Relaxed structures from a DFT study of gaseous In(C5Me5)Me2; name: dimethyl(pentamethylcyclopentadienyl)indium

They can include metastable forms and fragments. An ion may have rearranged or come apart. Learned potentials proposed many of the starting structures.

The neutral form of In(C5Me5)Me2 (12 C, 21 H and 1 In atoms, singlet), relaxed in ωB97X-D3(BJ):
34
pbc="F F F"
In -0.285 1.197 -1.137
C -1.491 0.345 2.466
C -0.53 -0.139 1.416
C -0.646 -1.361 0.713
C -1.785 -2.335 0.85
C 0.413 -1.459 -0.215
C 0.621 -2.596 -1.178
C 1.224 -0.286 -0.106
C 2.637 -0.121 -0.612
C 0.624 0.552 0.938
C 1.336 1.697 1.617
H -2.531 0.349 2.098
H -1.251 1.365 2.801
H -1.47 -0.308 3.356
H -2.656 -2.048 0.234
H -1.487 -3.349 0.539
H -2.134 -2.4 1.893
H -0.273 -2.776 -1.799
H 1.465 -2.405 -1.858
H 0.836 -3.537 -0.644
H 2.904 0.938 -0.752
H 2.788 -0.628 -1.577
H 3.364 -0.547 0.101
H 0.632 2.363 2.139
H 2.057 1.325 2.367
H 1.902 2.314 0.902
C 0.745 2.945 -1.85
H 0.26 3.361 -2.746
H 0.75 3.723 -1.069
H 1.791 2.708 -2.097
C -2.197 0.392 -1.637
H -2.086 -0.65 -1.97
H -2.679 0.974 -2.436
H -2.845 0.399 -0.749

The cation of In(C5Me5)Me2 (12 C, 21 H and 1 In atoms, charge +1, doublet), relaxed in ωB97X-D3(BJ):
34
pbc="F F F"
In -0.579 1.152 -1.2
C -1.422 0.499 2.428
C -0.503 0.014 1.343
C -0.686 -1.21 0.594
C -1.789 -2.189 0.772
C 0.435 -1.367 -0.335
C 0.589 -2.529 -1.269
C 1.319 -0.323 -0.104
C 2.702 -0.144 -0.653
C 0.739 0.541 0.976
C 1.484 1.661 1.626
H -2.474 0.485 2.106
H -1.176 1.524 2.738
H -1.345 -0.143 3.32
H -2.069 -2.667 -0.178
H -1.458 -2.999 1.449
H -2.679 -1.731 1.225
H -0.309 -2.67 -1.891
H 1.452 -2.405 -1.936
H 0.737 -3.462 -0.7
H 2.92 0.905 -0.899
H 2.865 -0.752 -1.552
H 3.445 -0.457 0.1
H 0.812 2.355 2.149
H 2.18 1.247 2.377
H 2.09 2.228 0.906
C 0.621 2.861 -1.504
H 0.237 3.407 -2.378
H 0.566 3.514 -0.622
H 1.667 2.585 -1.687
C -2.355 0.148 -1.727
H -2.126 -0.852 -2.121
H -2.877 0.726 -2.503
H -3.012 0.049 -0.852

The anion of In(C5Me5)Me2 (12 C, 21 H and 1 In atoms, charge -1, doublet), relaxed in ωB97X-D3(BJ):
34
pbc="F F F"
In -0.607 0.786 -1.792
C 0.42 1.033 2.622
C 0.268 0.071 1.475
C -0.851 -0.815 1.313
C -2.001 -0.889 2.282
C -0.715 -1.486 0.097
C -1.604 -2.552 -0.481
C 0.484 -0.992 -0.557
C 1.248 -1.791 -1.591
C 1.101 -0.051 0.359
C 2.434 0.615 0.147
H -0.395 1.781 2.639
H 1.371 1.586 2.564
H 0.402 0.517 3.6
H -2.551 0.07 2.341
H -2.729 -1.663 1.994
H -1.66 -1.123 3.307
H -1.931 -2.291 -1.503
H -1.087 -3.529 -0.544
H -2.51 -2.699 0.127
H 1.98 -1.168 -2.131
H 0.572 -2.22 -2.35
H 1.806 -2.63 -1.129
H 2.447 1.645 0.543
H 3.256 0.064 0.645
H 2.686 0.68 -0.921
C 1.038 1.78 -2.914
H 0.615 2.359 -3.754
H 1.586 2.478 -2.256
H 1.757 1.055 -3.333
C -1.584 2.166 -0.385
H -2.135 1.599 0.381
H -2.289 2.832 -0.912
H -0.82 2.782 0.118
